Relaxed structures from a DFT study of an N vacancy near the interface of Si4O5N2 on Si(001)

They can include metastable forms and reference structures, such as a clean host or a free molecule. Learned potentials proposed many of the starting structures, and made any amorphous part.

A periodic cell (H6N21O54Si154, net moment 1 μB), relaxed in r2SCAN:
235
Lattice="11.5491 0 0 0 11.5491 0 -0.5436 -0.5228 28.8671" pbc="T T T"
O 10.905 7.283 0.142
O 0.393 11.35 0.297
O 3.301 11.319 0.317
Si 10.297 11.414 0.493
Si 9.298 3.837 0.556
O 5.158 6.025 0.592
Si 4.576 7.535 0.645
Si 4.945 11.246 0.61
Si 2.196 3.562 0.65
Si 5.196 3.285 0.814
Si 9.463 7.443 0.983
Si 2.276 7.587 1.012
Si 1.844 11.351 1.116
Si 9.564 1.786 1.812
O 5.558 8.077 1.829
Si 5.475 5.234 2.035
Si 1.795 5.527 2.025
Si 9.553 9.573 1.958
Si 5.485 1.456 2.124
Si 1.84 1.827 2.23
Si 9.377 5.514 2.219
Si 5.534 9.666 2.282
Si 1.82 9.424 2.379
Si 7.582 1.719 3.264
Si 11.358 1.856 3.415
Si 7.393 5.603 3.42
Si 11.402 5.558 3.428
Si 7.616 9.654 3.394
Si 3.653 5.559 3.509
Si 11.341 9.456 3.517
Si 3.702 1.723 3.629
Si 3.692 9.569 3.741
Si 7.497 3.648 4.742
Si 7.499 7.61 4.711
Si 7.582 -0.064 4.829
Si 11.358 7.499 4.817
Si 11.37 11.448 4.797
Si 3.703 3.684 4.921
Si 11.382 3.701 4.866
Si 3.702 7.514 4.878
Si 3.647 11.45 5.059
Si 9.41 7.535 6.143
Si 5.657 -0.114 6.244
Si 9.48 -0.102 6.205
Si 1.751 3.681 6.248
Si 5.645 3.674 6.23
Si 9.417 3.7 6.171
Si 1.741 7.536 6.195
Si 5.641 7.56 6.196
Si 1.679 -0.11 6.275
Si 9.422 5.632 7.547
Si 9.45 9.48 7.521
Si 1.736 1.787 7.643
Si 5.625 1.778 7.626
Si 9.459 1.797 7.589
Si 1.751 5.63 7.588
Si 5.651 5.631 7.566
Si 1.724 9.473 7.556
Si 5.62 9.485 7.571
Si 3.7 5.64 8.934
Si 11.358 5.638 8.933
Si 3.66 9.494 8.91
Si 7.545 9.492 8.925
Si 11.366 9.488 8.915
Si 3.685 1.773 8.979
Si 7.543 1.768 8.972
Si 11.369 1.786 8.982
Si 7.54 5.637 8.961
Si -0.168 -0.161 10.33
Si 3.674 -0.167 10.329
Si 7.535 -0.16 10.341
Si -0.172 3.711 10.313
Si 3.688 3.717 10.322
Si 7.531 3.699 10.301
Si -0.165 7.59 10.284
Si 3.677 7.584 10.296
Si 7.544 7.586 10.298
Si 9.447 3.668 11.646
Si 9.477 7.624 11.644
Si 1.76 -0.168 11.718
Si 5.591 -0.173 11.705
Si 9.466 -0.166 11.707
Si 1.75 3.706 11.69
Si 5.622 3.72 11.679
Si 1.746 7.564 11.68
Si 5.61 7.642 11.65
Si 9.502 5.644 12.87
Si 5.576 1.772 13.028
Si 5.612 5.711 12.956
Si 1.755 1.779 13.072
Si 9.444 1.766 13.055
Si 1.727 5.632 13.051
Si 1.796 9.455 13.107
Si 9.454 9.489 13.117
Si 5.643 9.492 13.152
Si 7.623 5.825 14.181
Si 3.707 5.681 14.341
Si -0.191 1.726 14.443
Si 7.49 1.727 14.388
Si 3.683 1.812 14.446
Si 11.275 5.543 14.373
Si -0.149 9.42 14.449
Si 3.716 9.443 14.532
Si 7.572 9.569 14.58
Si 7.414 3.869 15.341
Si -0.186 7.447 15.74
Si -0.18 -0.212 15.81
Si 3.71 -0.118 15.805
Si -0.246 3.648 15.835
Si 3.635 3.802 15.755
Si 7.683 7.551 15.809
Si 3.75 7.474 15.899
Si 7.603 -0.036 16.044
Si 5.662 4.435 16.802
Si 9.012 3.401 16.948
Si 1.743 0.18 17.038
H 1.746 1.678 17.043
Si 5.793 6.796 16.968
Si 1.714 6.886 16.982
Si 1.725 4.372 17.082
Si 5.531 -0.085 17.301
Si 9.582 7.464 17.3
Si 9.653 0.002 17.432
O 7.984 2.17 17.496
O 5.318 10.072 18.198
O 6.114 3.889 18.315
N 9.582 4.097 18.293
O 1.409 7.834 18.294
N 5.509 1.286 18.436
O 10.245 1.175 18.465
O 2.002 3.678 18.543
O 9.438 10.354 18.493
Si 6.793 2.435 18.57
O 6.195 6.925 18.555
Si 9.735 5.674 18.743
Si 9.377 8.932 19.254
Si 1.827 -0.069 19.377
O -0.298 5.815 19.371
O 3.45 8.636 19.615
Si 4.429 9.923 19.574
N 3.527 -0.146 19.665
Si 1.848 8.372 19.748
Si 4.472 1.285 19.826
Si 7.17 7.066 19.846
N 1.024 1.475 19.946
N 7.797 8.685 19.894
Si 10.843 1.316 19.994
O 7.392 2.262 20.047
Si 1.889 3.033 20.033
N 8.587 6.04 20.005
N 1.196 9.976 20.059
N 3.442 2.512 20.599
O 10.382 8.957 20.603
O 7.572 -0.292 20.81
O 10.572 -0.052 20.814
Si 0.466 5.786 20.788
O 1.448 7.14 20.786
O 5.447 9.713 20.808
O 10.15 2.455 20.911
O 1.271 4.319 20.915
H 6.238 6.834 20.947
Si 7.056 9.741 21.017
Si -0.143 10.153 21.117
Si 7.033 1.185 21.227
N 5.35 1.162 21.353
Si 9.05 5.689 21.626
N 10.763 5.89 21.992
H 2.903 0.509 22.115
Si 3.865 1.613 22.1
O 8.636 4.194 22.1
Si 9.233 2.704 22.237
O 7.958 1.706 22.442
O 8.124 6.693 22.503
O 7.377 9.244 22.538
O 0.458 10.342 22.634
O 5.653 7.443 23.335
Si 7.249 7.804 23.273
O 10.114 2.503 23.573
O 3.927 2.053 23.668
H 1.263 4.737 23.701
Si 10.948 6.151 23.688
O 10.78 7.733 24.058
Si 0.963 10.883 24.114
H 7.064 4.375 24.309
N 0.849 5.451 24.286
O 3.229 8.094 24.306
O 2.469 -0.062 24.351
O 9.639 5.515 24.428
O 0.008 0.56 24.554
Si 4.711 7.514 24.654
Si 3.548 1.026 24.918
Si 10.46 1.682 24.918
N 7.835 7.74 24.887
N 7.105 4.941 25.146
N 0.865 9.481 25.092
O 4.603 6.025 25.335
Si 8.383 6.074 25.288
Si 10.895 8.747 25.325
O 4.881 0.246 25.412
O 9.781 9.913 25.426
Si 2.191 8.502 25.509
O 9.194 0.925 25.594
N 5.375 8.612 25.802
Si 1.343 5.545 25.937
O 11.007 2.767 25.974
Si 7.058 8.824 26.004
N 7.263 10.55 26.004
O 3.014 1.936 26.146
Si 5.727 5.141 26.139
O 1.805 7.075 26.183
Si 8.891 11.017 26.232
O 2.472 4.466 26.373
Si 5.916 -0.09 26.635
O 2.953 9.373 26.628
O 10.88 7.913 26.706
N 5.089 3.672 26.777
N 8.866 6.148 26.917
Si 3.394 3.286 27.003
N 0.001 5.252 26.987
Si 4.446 9.092 27.152
O 6.469 1.293 27.279
Si -0.396 3.612 27.336
O 6.287 6.029 27.392
Si 10.454 6.506 27.403
O 7.457 8.375 27.522
O 9.216 11.012 27.829
Si 6.072 2.75 27.909
Si 7.623 6.789 27.92
N 5.092 10.528 27.868
O 0.721 2.837 28.2
O 4.367 7.882 28.206
O 9.888 3.597 28.311
O 7.431 3.432 28.463
H 1.208 7.305 28.525
N 3.189 2.996 28.724

A periodic cell (H6N21O54Si154, charge +1), relaxed in r2SCAN:
235
Lattice="11.5491 0 0 0 11.5491 0 -0.5436 -0.5228 28.8671" pbc="T T T"
O 10.92 7.287 0.139
O 3.323 11.329 0.312
O 0.415 11.353 0.288
Si 10.32 11.424 0.475
Si 2.199 3.573 0.644
Si 9.309 3.854 0.562
O 5.188 6.031 0.592
Si 4.6 7.538 0.642
Si 4.965 11.255 0.611
Si 5.205 3.298 0.82
Si 9.477 7.447 0.979
Si 2.295 7.589 0.993
Si 1.864 11.355 1.106
Si 9.575 1.793 1.793
O 5.56 8.075 1.847
Si 9.567 9.579 1.937
Si 5.492 5.242 2.039
Si 1.802 5.535 2.016
Si 5.497 1.463 2.12
Si 1.85 1.832 2.217
Si 9.39 5.525 2.223
Si 5.547 9.669 2.28
Si 1.835 9.422 2.36
Si 7.597 1.724 3.245
Si 11.365 1.858 3.396
Si 7.406 5.607 3.421
Si 11.415 5.563 3.424
Si 7.634 9.652 3.376
Si 3.66 5.562 3.501
Si 11.353 9.451 3.494
Si 3.708 1.724 3.618
Si 3.7 9.567 3.731
Si 7.511 3.645 4.729
Si 7.509 7.615 4.703
Si 7.601 -0.063 4.799
Si 11.367 7.501 4.808
Si 11.375 11.445 4.765
Si 3.711 3.683 4.909
Si 11.393 3.698 4.851
Si 3.708 7.516 4.871
Si 3.652 11.448 5.042
Si 9.419 7.533 6.133
Si 9.492 -0.108 6.178
Si 1.76 3.67 6.235
Si 5.656 3.665 6.212
Si 9.429 3.693 6.157
Si 1.745 7.531 6.187
Si 5.65 7.56 6.185
Si 1.675 11.427 6.24
Si 5.678 11.428 6.2
Si 5.66 5.622 7.545
Si 9.43 5.623 7.532
Si 1.714 9.475 7.535
Si 5.635 9.498 7.544
Si 9.456 9.481 7.503
Si 1.74 1.76 7.612
Si 5.643 1.754 7.59
Si 9.471 1.784 7.566
Si 1.757 5.617 7.574
Si 3.699 1.72 8.923
Si 7.554 1.746 8.943
Si 3.712 5.622 8.913
Si 7.545 5.623 8.942
Si 11.363 5.621 8.92
Si 3.663 9.519 8.857
Si 7.555 9.492 8.907
Si 11.36 9.485 8.908
Si 11.379 1.761 8.957
Si 3.699 3.646 10.247
Si 3.694 7.616 10.212
Si -0.179 -0.168 10.333
Si 3.657 -0.18 10.33
Si 7.54 -0.167 10.335
Si -0.16 3.679 10.284
Si 7.534 3.672 10.27
Si -0.165 7.577 10.265
Si 7.551 7.578 10.268
Si 5.608 3.644 11.622
Si 9.452 3.618 11.608
Si 1.788 3.652 11.622
Si 1.791 7.614 11.597
Si 9.472 7.588 11.632
Si 5.6 7.653 11.588
Si 1.736 -0.152 11.737
Si 9.458 -0.169 11.726
Si 5.591 11.332 11.692
Si 1.892 5.641 12.847
Si 9.542 5.579 12.829
Si 5.561 5.677 12.8
Si 5.55 1.712 13.028
Si 1.689 1.797 13.114
Si 9.421 1.766 13.093
Si 1.798 9.456 13.104
Si 9.462 9.459 13.104
Si 5.665 9.455 13.159
Si 7.542 5.677 13.981
Si -0.038 5.553 14.097
Si 3.744 5.694 14.299
Si 7.463 1.58 14.436
Si 3.647 1.799 14.442
Si -0.16 9.429 14.45
Si 3.727 9.461 14.519
Si -0.265 1.812 14.554
Si 7.618 9.454 14.606
Si 6.946 3.781 15.147
Si -0.067 7.344 15.562
Si 7.668 7.287 15.641
Si 3.544 3.812 15.71
Si -0.212 -0.206 15.846
Si 3.71 -0.112 15.819
Si -0.139 3.913 15.775
Si 3.775 7.499 15.868
Si 7.615 -0.175 16.155
Si 8.53 3.66 16.65
N 9.931 4.552 16.583
Si 9.65 6.374 16.674
Si 5.46 4.454 16.844
Si 5.793 6.786 16.936
Si 1.734 0.175 17.043
Si 1.747 6.916 16.971
H 1.742 1.674 17.051
Si 1.753 4.438 17.09
Si 5.521 -0.092 17.337
Si 9.705 -0.228 17.566
O 8.125 2.564 17.764
O 5.281 10.069 18.222
O 5.965 3.916 18.343
O 1.349 7.886 18.252
N 5.539 1.287 18.471
O 2.009 3.681 18.525
O 6.243 7.034 18.491
O 9.725 9.956 18.471
O 10.138 0.98 18.613
Si 6.739 2.525 18.661
Si 9.835 6.616 18.954
O 11.183 5.745 19.342
Si 1.793 -0.066 19.378
O 3.391 8.649 19.616
Si 9.511 8.818 19.639
Si 4.391 9.92 19.595
N 3.497 -0.141 19.678
Si 1.784 8.397 19.73
Si 4.457 1.278 19.858
N 0.993 1.489 19.927
Si 7.128 7.09 19.856
Si 1.879 3.034 20.015
N 8.526 6.005 19.956
N 7.822 8.689 20.004
Si 10.821 1.3 20.076
O 7.289 2.349 20.148
N 1.125 9.995 20.08
N 3.427 2.518 20.601
O 1.381 7.14 20.732
O 7.531 -0.26 20.808
Si 0.431 5.766 20.768
O 5.421 9.7 20.814
O 10.086 2.508 20.864
O 1.239 4.315 20.883
H 6.145 6.803 20.898
O 10.611 0.025 21.033
O 10.356 9.078 21.041
Si 7.026 9.768 21.063
Si 6.986 1.203 21.285
Si -0.076 10.237 21.301
N 5.303 1.137 21.398
Si 9.007 5.683 21.606
N 10.728 5.9 21.963
Si 3.824 1.636 22.131
O 8.595 4.201 22.113
H 2.818 0.572 22.155
Si 9.215 2.715 22.244
O 7.951 1.705 22.476
O 8.096 6.729 22.454
O 7.334 9.294 22.589
O 0.659 10.428 22.722
O 5.653 7.445 23.338
Si 7.244 7.825 23.282
O 10.151 2.494 23.536
O 3.933 2.092 23.688
H 1.165 4.65 23.736
Si 10.95 6.176 23.669
O 10.839 7.759 24.049
Si 1.046 10.937 24.23
H 7.059 4.4 24.298
N 0.845 5.455 24.261
O 3.242 8.12 24.32
O 2.554 -0.047 24.442
O 9.63 5.551 24.393
O 0.078 0.616 24.621
Si 4.72 7.53 24.663
Si 10.48 1.71 24.917
N 7.854 7.753 24.88
Si 3.61 1.073 24.963
N 7.109 4.959 25.138
N 0.891 9.514 25.158
O 4.608 6.043 25.345
Si 8.388 6.088 25.287
Si 10.921 8.768 25.329
O 4.96 0.315 25.424
O 9.805 9.933 25.394
Si 2.212 8.515 25.535
O 9.212 0.939 25.564
N 5.4 8.63 25.801
Si 1.345 5.552 25.921
O 10.984 2.823 25.959
Si 7.083 8.841 26.004
N 7.293 10.565 26.009
Si 5.737 5.158 26.142
O 3.044 1.96 26.183
O 1.801 7.08 26.165
Si 8.921 11.032 26.214
O 2.481 4.48 26.359
Si 5.965 -0.065 26.658
O 10.874 7.927 26.703
O 2.982 9.363 26.663
N 5.106 3.69 26.786
N 8.879 6.151 26.911
Si 3.41 3.321 27.021
N 0.014 5.268 26.984
Si 4.485 9.103 27.163
O 6.519 1.312 27.316
Si -0.389 3.635 27.338
O 6.303 6.048 27.388
Si 10.465 6.517 27.399
O 7.486 8.385 27.518
O 9.259 11.031 27.806
Si 6.091 2.772 27.922
Si 7.64 6.798 27.917
N 5.124 10.545 27.872
O 0.736 2.847 28.18
O 4.424 7.894 28.218
O 9.906 3.617 28.325
O 7.442 3.472 28.474
H 1.225 7.304 28.506
N 3.198 3.03 28.736

A periodic cell (H6N21O54Si154, net moment 1 μB), relaxed in r2SCAN:
235
Lattice="11.5491 0 0 0 11.5491 0 -0.5436 -0.5228 28.8671" pbc="T T T"
O 10.908 7.26 0.149
O 0.404 11.347 0.283
O 3.311 11.324 0.315
Si 9.303 3.834 0.539
Si 10.309 11.421 0.493
O 5.166 6.023 0.581
Si 4.583 7.532 0.645
Si 4.953 11.255 0.626
Si 2.196 3.561 0.655
Si 5.192 3.282 0.817
Si 9.466 7.44 0.992
Si 2.281 7.582 1.004
Si 1.852 11.349 1.111
Si 9.564 1.787 1.8
O 5.556 8.069 1.836
Si 9.558 9.574 1.947
Si 5.479 5.231 2.029
Si 1.799 5.524 2.021
Si 5.489 1.459 2.128
Si 1.841 1.823 2.225
Si 9.388 5.504 2.208
Si 5.54 9.66 2.284
Si 1.824 9.418 2.367
Si 7.588 1.715 3.254
Si 11.355 1.853 3.402
Si 7.4 5.59 3.405
Si 11.406 5.555 3.42
Si 7.624 9.643 3.382
Si 3.657 5.555 3.501
Si 11.343 9.446 3.503
Si 3.699 1.719 3.625
Si 3.692 9.559 3.734
Si 7.498 3.64 4.73
Si 7.504 7.597 4.699
Si 7.587 -0.075 4.811
Si 11.357 7.492 4.809
Si 11.365 11.439 4.774
Si 3.701 3.68 4.911
Si 11.378 3.697 4.851
Si 3.701 7.506 4.873
Si 3.644 11.441 5.046
Si 9.41 7.522 6.135
Si 1.744 3.675 6.229
Si 5.646 3.663 6.212
Si 9.416 3.691 6.158
Si 1.737 7.524 6.187
Si 5.644 7.543 6.184
Si 1.669 11.425 6.248
Si 5.661 11.417 6.216
Si 9.48 11.433 6.187
Si 9.421 5.617 7.538
Si 1.713 9.467 7.534
Si 5.618 9.473 7.548
Si 9.446 9.47 7.505
Si 1.723 1.773 7.604
Si 5.627 1.758 7.59
Si 9.456 1.784 7.564
Si 1.744 5.615 7.576
Si 5.646 5.611 7.553
Si 3.677 1.745 8.915
Si 7.539 1.749 8.941
Si 3.695 5.612 8.92
Si 7.535 5.615 8.949
Si 11.354 5.617 8.928
Si 3.651 9.487 8.876
Si 7.54 9.482 8.907
Si 11.358 9.477 8.902
Si 11.365 1.769 8.954
Si -0.176 -0.168 10.312
Si 3.66 -0.168 10.287
Si 7.526 -0.169 10.321
Si -0.175 3.68 10.299
Si 3.679 3.654 10.277
Si 7.524 3.667 10.281
Si -0.173 7.577 10.269
Si 3.66 7.578 10.252
Si 7.532 7.572 10.274
Si 9.439 3.62 11.627
Si 5.601 3.658 11.635
Si 1.749 7.55 11.648
Si 5.583 7.645 11.6
Si 9.462 7.597 11.621
Si 1.761 -0.17 11.687
Si 5.567 -0.16 11.662
Si 9.457 -0.164 11.687
Si 1.76 3.633 11.652
Si 9.485 5.602 12.833
Si 5.528 5.677 12.834
Si 5.582 1.74 13.047
Si 1.752 5.579 12.957
Si 1.721 1.733 13.094
Si 9.442 1.74 13.082
Si 1.81 9.458 13.064
Si 5.606 9.515 13.091
Si 9.45 9.48 13.074
Si 7.513 5.728 14.025
Si -0.218 5.426 14.255
Si 3.691 5.67 14.307
Si 7.505 1.68 14.446
Si 3.673 1.808 14.437
Si -0.142 9.418 14.388
Si -0.219 1.662 14.512
Si 3.713 9.467 14.521
Si 7.542 9.612 14.496
Si 7.348 3.838 15.319
Si -0.087 7.373 15.514
Si 7.472 7.534 15.531
Si 3.617 3.804 15.745
Si 3.739 -0.096 15.818
Si -0.262 3.615 15.856
Si 3.724 7.482 15.863
Si -0.239 11.229 15.889
Si 7.653 -0.121 16.119
Si 9.459 7.079 16.602
Si 9.087 3.891 16.786
Si 5.625 4.444 16.801
Si 5.762 6.793 16.93
Si 1.694 6.874 16.944
Si 1.734 0.166 17.013
H 1.685 1.664 17.021
Si 1.709 4.374 17.053
Si 5.591 -0.032 17.31
N 9.293 5.517 17.414
Si 9.652 11.138 17.635
O 8.364 2.819 17.869
O 1.357 7.847 18.248
O 5.367 10.12 18.207
O 9.735 7.732 18.347
N 5.676 1.356 18.442
O 6.047 3.972 18.356
O 1.969 3.705 18.541
O 6.304 7.015 18.479
Si 6.919 2.628 18.626
O 10.135 0.813 18.68
Si 9.715 6.094 18.922
Si 1.85 -0.037 19.338
Si 9.404 9.172 19.277
O 11.17 5.645 19.419
Si 4.438 9.966 19.546
N 3.566 -0.082 19.608
O 3.442 8.68 19.558
Si 1.837 8.394 19.687
Si 4.54 1.344 19.79
Si 7.161 7.186 19.834
N 1.008 1.483 19.933
N 7.83 8.802 19.873
Si 1.888 3.039 20.017
N 1.212 10.008 20.043
Si 10.841 1.243 20.094
N 8.529 6.081 20.099
O 7.369 2.39 20.152
N 3.451 2.529 20.571
O 10.405 9.05 20.614
O 1.406 7.142 20.713
O 7.58 -0.228 20.803
Si 0.465 5.765 20.819
O 5.44 9.747 20.799
O 10.112 2.466 20.875
O 1.274 4.316 20.934
H 6.197 7.019 20.919
Si 7.046 9.809 21.023
O 10.655 -0.015 21.091
Si -0.052 10.165 21.195
Si 7.026 1.242 21.259
N 5.348 1.176 21.354
Si 9.03 5.712 21.71
N 10.758 5.926 22.014
H 2.875 0.519 22.081
Si 3.849 1.615 22.073
O 8.645 4.202 22.13
Si 9.24 2.707 22.247
O 7.966 1.714 22.486
O 8.078 6.709 22.544
O 7.374 9.277 22.529
O 0.613 10.234 22.677
O 5.634 7.498 23.345
Si 7.229 7.852 23.298
O 10.164 2.507 23.549
O 3.92 2.051 23.642
Si 10.963 6.184 23.715
H 1.182 4.671 23.753
O 10.812 7.763 24.081
Si 1.019 10.865 24.152
H 7.059 4.402 24.304
N 0.86 5.467 24.29
O 3.221 8.12 24.338
O 2.515 -0.073 24.374
O 9.632 5.553 24.419
O 0.033 0.545 24.497
Si 4.706 7.545 24.677
Si 3.577 1.042 24.918
Si 10.502 1.675 24.896
N 7.834 7.775 24.897
N 7.1 4.971 25.139
N 0.876 9.502 25.168
O 4.603 6.049 25.339
Si 8.375 6.103 25.293
O 4.917 0.281 25.412
Si 10.907 8.765 25.364
O 9.788 9.923 25.435
O 9.231 0.934 25.574
Si 2.196 8.51 25.559
N 5.382 8.64 25.817
O -0.478 2.757 25.943
Si 1.344 5.547 25.951
Si 7.064 8.852 26.026
N 7.277 10.574 26.012
O 3.026 1.953 26.135
Si 5.725 5.159 26.144
O 1.802 7.074 26.202
Si 8.906 11.038 26.236
O 2.474 4.47 26.373
Si 5.934 -0.065 26.65
O 10.88 7.912 26.729
O 2.963 9.374 26.674
N 5.092 3.688 26.777
N 8.864 6.163 26.916
Si 3.4 3.294 27.009
N -0.006 5.243 26.983
Si 4.465 9.11 27.179
O 6.494 1.319 27.284
Si -0.39 3.596 27.321
O 6.29 6.052 27.387
Si 10.453 6.498 27.413
O 7.465 8.392 27.537
O 9.231 11.039 27.826
Si 6.073 2.769 27.919
Si 7.625 6.802 27.931
N 5.108 10.551 27.878
O 0.717 2.836 28.203
O 9.86 3.549 28.244
O 4.4 7.889 28.218
O 7.416 3.471 28.478
H 1.208 7.295 28.518
N 3.187 2.996 28.721

A periodic cell (H6N21O54Si154, charge -1), relaxed in r2SCAN:
235
Lattice="11.5491 0 0 0 11.5491 0 -0.5436 -0.5228 28.8671" pbc="T T T"
O 10.907 7.277 0.139
O 3.302 11.328 0.315
O 0.396 11.359 0.299
Si 10.3 11.412 0.504
Si 9.301 3.834 0.553
O 5.15 6.03 0.59
Si 4.573 7.541 0.649
Si 4.946 11.25 0.613
Si 2.202 3.563 0.654
Si 5.198 3.285 0.815
Si 9.467 7.446 0.984
Si 2.273 7.599 1.015
Si 1.847 11.36 1.119
Si 9.565 1.791 1.813
O 5.555 8.082 1.832
Si 5.473 5.239 2.034
Si 1.799 5.535 2.023
Si 9.557 9.576 1.963
Si 5.487 1.46 2.127
Si 1.844 1.835 2.236
Si 9.381 5.517 2.214
Si 5.535 9.672 2.284
Si 1.822 9.435 2.383
Si 7.584 1.732 3.266
Si 11.358 1.871 3.417
Si 7.395 5.614 3.414
Si 11.404 5.573 3.426
Si 7.617 9.665 3.394
Si 3.655 5.574 3.509
Si 11.343 9.469 3.523
Si 3.705 1.737 3.634
Si 3.693 9.584 3.745
Si 7.498 3.665 4.74
Si 7.501 7.622 4.71
Si 11.369 -0.084 4.798
Si 7.584 -0.05 4.829
Si 11.36 7.513 4.821
Si 3.704 3.702 4.922
Si 11.381 3.72 4.864
Si 3.704 7.53 4.881
Si 3.648 -0.083 5.063
Si 9.41 7.556 6.146
Si 5.66 -0.094 6.244
Si 9.479 -0.081 6.207
Si 1.749 3.707 6.245
Si 5.647 3.698 6.228
Si 9.417 3.723 6.171
Si 1.742 7.558 6.199
Si 5.644 7.581 6.197
Si 1.677 -0.087 6.275
Si 9.449 9.504 7.525
Si 1.73 1.816 7.636
Si 5.627 1.803 7.62
Si 9.457 1.823 7.588
Si 1.75 5.653 7.592
Si 5.652 5.654 7.568
Si 9.421 5.654 7.551
Si 1.721 9.499 7.557
Si 5.622 9.508 7.572
Si 3.701 5.668 8.935
Si 11.356 5.664 8.939
Si 3.66 9.529 8.907
Si 7.544 9.522 8.931
Si 11.364 9.517 8.921
Si 3.682 1.81 8.961
Si 7.542 1.801 8.97
Si 11.367 1.82 8.981
Si 7.539 5.663 8.966
Si -0.17 -0.125 10.329
Si 3.67 -0.118 10.311
Si 7.533 -0.122 10.341
Si -0.176 3.74 10.322
Si 3.688 3.741 10.318
Si 7.53 3.726 10.309
Si -0.172 7.619 10.289
Si 3.671 7.62 10.289
Si 7.54 7.614 10.303
Si 5.6 7.675 11.646
Si 1.767 -0.116 11.708
Si 5.578 -0.107 11.691
Si 9.465 -0.111 11.707
Si 1.756 3.735 11.686
Si 5.617 3.749 11.682
Si 9.443 3.704 11.659
Si 1.745 7.594 11.677
Si 9.47 7.647 11.654
Si 5.599 5.741 12.949
Si 9.484 5.674 12.896
Si 1.717 5.66 13.044
Si 1.745 1.817 13.083
Si 5.596 1.816 13.057
Si 9.45 1.809 13.078
Si 1.798 9.504 13.084
Si 9.445 9.538 13.098
Si 5.616 9.556 13.113
Si 7.583 5.842 14.188
Si 3.695 5.704 14.336
Si 7.511 1.812 14.432
Si 3.682 1.852 14.448
Si -0.262 5.558 14.37
Si -0.145 9.488 14.415
Si -0.183 1.816 14.47
Si 3.709 9.47 14.522
Si 7.535 9.671 14.522
Si 7.488 3.915 15.44
Si -0.175 7.507 15.662
Si 7.605 7.669 15.708
Si -0.19 -0.151 15.79
Si 3.713 -0.09 15.794
Si 3.636 3.835 15.771
Si 11.246 3.7 15.911
Si 3.743 7.496 15.897
Si 7.609 0.021 16.046
Si 5.67 4.439 16.801
Si 5.8 6.8 16.941
Si 1.69 6.89 16.938
Si 1.742 0.176 17.031
H 1.764 1.672 17.094
Si 9.119 3.855 17.096
Si 1.715 4.374 17.079
Si 9.511 7.396 17.106
Si 5.547 -0.079 17.28
Si 9.654 -0.023 17.435
N 9.318 5.726 17.382
O 8.101 2.378 17.562
O 5.324 10.054 18.151
O 6.059 3.891 18.341
O 1.341 7.815 18.263
N 5.563 1.274 18.43
O 9.535 10.202 18.378
O 10.223 1.1 18.527
O 6.232 6.891 18.529
Si 6.841 2.473 18.556
O 1.983 3.674 18.56
Si 9.608 5.089 18.911
Si 9.427 8.793 19.188
Si 1.843 -0.114 19.364
O 11.15 5.461 19.413
Si 4.436 9.868 19.522
N 3.55 -0.189 19.638
O 3.433 8.59 19.567
Si 1.825 8.319 19.709
Si 4.506 1.244 19.801
Si 7.197 6.976 19.825
N 7.853 8.589 19.879
Si 10.855 1.252 20.024
N 1.034 1.425 19.96
Si 1.905 2.987 20.031
O 7.38 2.264 20.069
N 8.554 5.872 20.064
N 1.213 9.933 20.062
N 3.464 2.457 20.582
O 10.417 8.887 20.567
O 7.576 -0.348 20.733
O 1.386 7.043 20.699
O 5.473 9.625 20.738
Si 0.436 5.664 20.781
O 10.573 -0.108 20.854
O 10.158 2.42 20.918
H 6.249 6.796 20.928
O 1.303 4.242 20.974
Si 7.084 9.674 20.953
Si -0.135 10.09 21.107
Si 7.045 1.127 21.192
N 5.363 1.091 21.344
Si 9.033 5.619 21.686
N 10.756 5.831 22.014
H 2.913 0.452 22.102
Si 3.878 1.553 22.074
O 8.632 4.123 22.18
Si 9.235 2.631 22.251
O 7.984 1.601 22.426
O 8.115 6.643 22.543
O 7.386 9.209 22.497
O 0.47 10.283 22.634
O 5.648 7.438 23.338
Si 7.247 7.79 23.265
O 3.931 2.012 23.643
O 10.127 2.44 23.578
H 1.338 4.805 23.68
Si 10.955 6.132 23.694
O 10.773 7.72 24.047
Si 0.974 10.843 24.103
H 7.068 4.373 24.308
N 0.858 5.446 24.299
O 3.225 8.075 24.317
O 2.478 -0.097 24.351
O 9.654 5.503 24.457
O 0.021 0.514 24.563
Si 4.712 7.505 24.658
Si 3.553 1.004 24.903
Si 10.481 1.642 24.928
N 7.831 7.735 24.884
N 7.109 4.934 25.148
N 0.868 9.452 25.098
O 4.606 6.016 25.339
Si 8.384 6.071 25.29
Si 10.895 8.726 25.318
O 4.888 0.232 25.409
O 9.781 9.89 25.435
Si 2.193 8.482 25.524
O 9.213 0.904 25.619
N 5.373 8.607 25.803
Si 1.349 5.533 25.948
O 11.032 2.739 25.973
Si 7.057 8.817 26.002
N 7.266 10.542 26.006
O 3.024 1.924 26.13
Si 5.731 5.132 26.142
O 1.825 7.056 26.211
Si 8.896 10.995 26.244
O 2.476 4.45 26.375
Si 5.921 -0.096 26.635
O 2.954 9.367 26.634
O 10.887 7.886 26.697
N 5.093 3.661 26.774
N 8.862 6.143 26.921
Si 3.4 3.268 26.997
N 0.001 5.234 26.988
Si 4.449 9.091 27.155
O 6.474 1.288 27.279
Si -0.392 3.593 27.332
O 6.287 6.021 27.395
Si 10.453 6.488 27.403
O 7.453 8.369 27.521
O 9.212 10.986 27.84
Si 6.075 2.744 27.911
Si 7.621 6.786 27.924
N 5.094 10.527 27.869
O 0.719 2.826 28.209
O 4.375 7.882 28.208
O 9.881 3.58 28.292
O 7.43 3.431 28.464
H 1.203 7.322 28.53
N 3.191 2.986 28.719
